Relaxed surfaces of Bi3In3Se8 (R-3m)

Miller indices refer to the conventional cell with roughly a = 8.6 Å, c = 20.7 Å. A slab's termination, or an adsorbate's site, needn't be the most stable one. Unless it was free, the lattice is the bulk crystal's, which may come from another functional.

A (0001) slab (12 Bi, 12 In and 32 Se atoms), relaxed in r2SCAN+rVV10 with the first 22 atoms held:
56
Lattice="8.5314 0 0 0 14.7767 0 0 0 27.7607" pbc="T T F"
Se 0 0 12.201
Se 4.266 7.388 12.201
Se 2.011 3.764 12.265
Se 6.52 3.764 12.265
Se 0 7.248 12.265
Se 2.254 11.153 12.265
Se 6.277 11.153 12.265
Se 4.266 14.636 12.265
In 4.266 2.463 12.846
In 0 9.851 12.846
In 0 4.926 13.88
In 4.266 12.314 13.88
In 0 0 14.915
In 4.266 7.388 14.915
Se 0 2.603 15.495
Se 2.011 6.087 15.495
Se 6.52 6.087 15.495
Se 4.266 9.992 15.495
Se 2.254 13.475 15.495
Se 6.277 13.475 15.495
Se 4.266 2.463 15.56
Se 0 9.851 15.56
In 0 0.045 7.085
Se 4.266 4.98 8.81
Se 2.175 8.597 8.819
Se 6.356 8.597 8.819
Se 2.11 1.214 8.853
Se 6.421 1.214 8.853
Se 0 4.917 8.94
Se 0 12.325 8.866
Se 4.266 12.319 8.955
In 0 9.772 9.592
In 4.266 2.548 9.794
Bi 2.137 6.152 10.437
Bi 6.394 6.152 10.437
Bi 0 2.503 10.498
Bi 4.266 9.847 10.451
Bi 2.165 13.527 10.505
Bi 6.367 13.527 10.505
Bi 2.101 3.712 17.255
Bi 6.43 3.712 17.255
Bi 0 7.392 17.309
Bi 2.129 11.088 17.323
Bi 6.403 11.088 17.323
Bi 4.266 14.737 17.263
In 0 14.692 17.967
In 4.266 7.468 18.169
Se 0 4.921 18.806
Se 4.266 12.322 18.82
Se 2.156 1.248 18.908
Se 6.376 1.248 18.908
Se 4.266 4.915 18.895
Se 2.09 8.642 18.942
Se 6.441 8.642 18.942
Se 0 12.259 18.951
In 4.266 2.418 20.676

A (0001) slab (6 Bi, 6 In and 16 Se atoms), relaxed in r2SCAN+rVV10 with the first 11 atoms held:
28
Lattice="8.5314 0 0 -4.2657 7.3884 0 0 0 26.7265" pbc="T T F"
Se 0 0 12.201
Se -2.011 3.764 12.265
Se 2.011 3.764 12.265
Se 0 7.248 12.265
In 4.266 2.463 12.846
In 0 4.926 13.88
In 0 0 14.915
Se 0 2.603 15.495
Se -2.011 6.087 15.495
Se 2.011 6.087 15.495
Se 4.266 2.463 15.56
In 0 0 6.931
In 4.266 2.463 7.984
Se 2.03 1.172 8.853
Se 6.501 1.172 8.853
Se 0 4.926 8.921
Se 4.266 5.044 8.853
Bi 0 2.486 10.474
Bi -2.113 6.145 10.474
Bi 2.113 6.145 10.474
Bi -2.115 3.704 17.301
Bi 2.115 3.704 17.301
Bi 0 7.368 17.301
In 0 0 18.474
Se 0 4.926 18.816
Se 2.179 1.258 18.946
Se 6.353 1.258 18.946
Se 4.266 4.873 18.946

A (10-11) slab (6 Bi, 6 In and 16 Se atoms), relaxed in r2SCAN+rVV10 with the first 11 atoms held:
28
Lattice="8.2758 0 0 -3.8783 7.3107 0 0 0 27.5215" pbc="T T F"
Se 6.386 1.136 12.311
Se 2.408 1.182 12.344
Se 4.482 4.629 12.344
Se 0.403 4.735 12.42
In -1.778 6.047 13.363
Bi 2.458 3.499 14.159
In 6.694 0.951 14.954
Se 4.513 2.263 15.897
Se 0.435 2.369 15.973
Se 2.508 5.816 15.973
Se -1.47 5.862 16.006
In -1.579 5.928 7.347
Bi 6.447 1.1 7.633
Se 4.371 0.048 9.012
Se 6.403 3.427 9.012
Se -3.698 7.202 9.014
Se 2.423 3.52 9.115
Bi 0.351 2.371 10.733
In 4.35 2.361 10.699
Bi 2.468 5.89 10.733
Bi 2.438 1.037 17.709
In 0.462 4.7 17.717
Bi 4.624 4.671 17.709
In 6.533 1.048 18.684
Se 2.415 3.525 19.153
Se -1.539 3.543 19.301
Se 0.546 7.01 19.301
Se -3.488 7.076 19.336

A (01-12) slab (6 Bi, 6 In and 16 Se atoms), relaxed in r2SCAN+rVV10:
28
Lattice="8.2758 0 0 0 8.5314 0 0 0 26.3345" pbc="T T F"
Se 0.401 4.914 7.392
Se 4.704 4.744 7.613
In 2.604 6.923 7.58
Bi 6.616 6.585 7.812
Se 6.505 2.284 9.948
Se 2.47 2.269 10.084
In 4.445 4.072 10.221
Bi 0.546 4.276 10.155
Se 2.685 6.176 10.425
Se 6.574 6.457 10.5
In 6.586 0.335 11.608
Se 4.471 0.045 13.143
Bi 2.433 2.063 13.071
Se 4.537 4.3 13.076
Se 0.445 4.311 13.191
Se 0.38 0.035 13.258
Bi 2.484 6.329 13.263
In 6.606 4.601 14.726
Se 6.618 2.191 15.835
Se 2.231 1.91 15.909
In 0.472 8.338 16.113
Bi 4.37 0.011 16.18
Se 2.446 6.535 16.25
Se 6.687 6.55 16.386
Bi 6.576 2.319 18.522
Se 0.213 0.478 18.722
In 2.313 2.658 18.755
Se 4.515 0.648 18.943

A (11-20) slab (9 Bi, 9 In and 24 Se atoms), relaxed in r2SCAN+rVV10 with the first 20 atoms held:
42
Lattice="8.2758 0 0 -0.5191 11.8745 0 0 0 27.257" pbc="T T F"
Se 1.989 0.028 11.374
Se 5.768 11.846 11.374
Bi 1.939 2.969 11.496
Bi 5.818 8.906 11.496
Se 1.889 5.909 11.617
Se 5.867 5.965 11.617
In 5.979 1.364 13.629
Se -0.116 2.979 13.629
Se 3.963 3.11 13.629
Bi -0.26 5.937 13.629
In 3.878 5.937 13.629
Se 3.794 8.765 13.629
Se 7.873 8.896 13.629
In 1.778 10.511 13.629
Se 1.889 5.909 15.64
Se 5.867 5.965 15.64
Bi 1.939 2.969 15.761
Bi 5.818 8.906 15.761
Se 1.989 0.028 15.883
Se 5.768 11.846 15.883
Se 5.773 11.784 7.418
Se 1.903 0.058 7.463
Bi 5.771 9.128 7.644
In 1.636 6.744 8.872
Bi 3.923 0.128 9.213
In 0.025 0.22 9.261
Se -0.07 2.94 9.419
Se 3.937 2.995 9.38
Se 3.76 8.88 9.444
Se 7.795 9.134 9.417
In 6.062 3.305 10.9
In 6.062 3.305 16.357
Se -0.07 2.94 17.839
Se 3.76 8.88 17.813
Se 7.795 9.134 17.84
Se 3.937 2.995 17.877
Bi 3.923 0.128 18.044
In 0.025 0.22 17.996
In 1.636 6.744 18.385
Bi 5.771 9.128 19.613
Se 1.903 0.058 19.794
Se 5.773 11.784 19.839
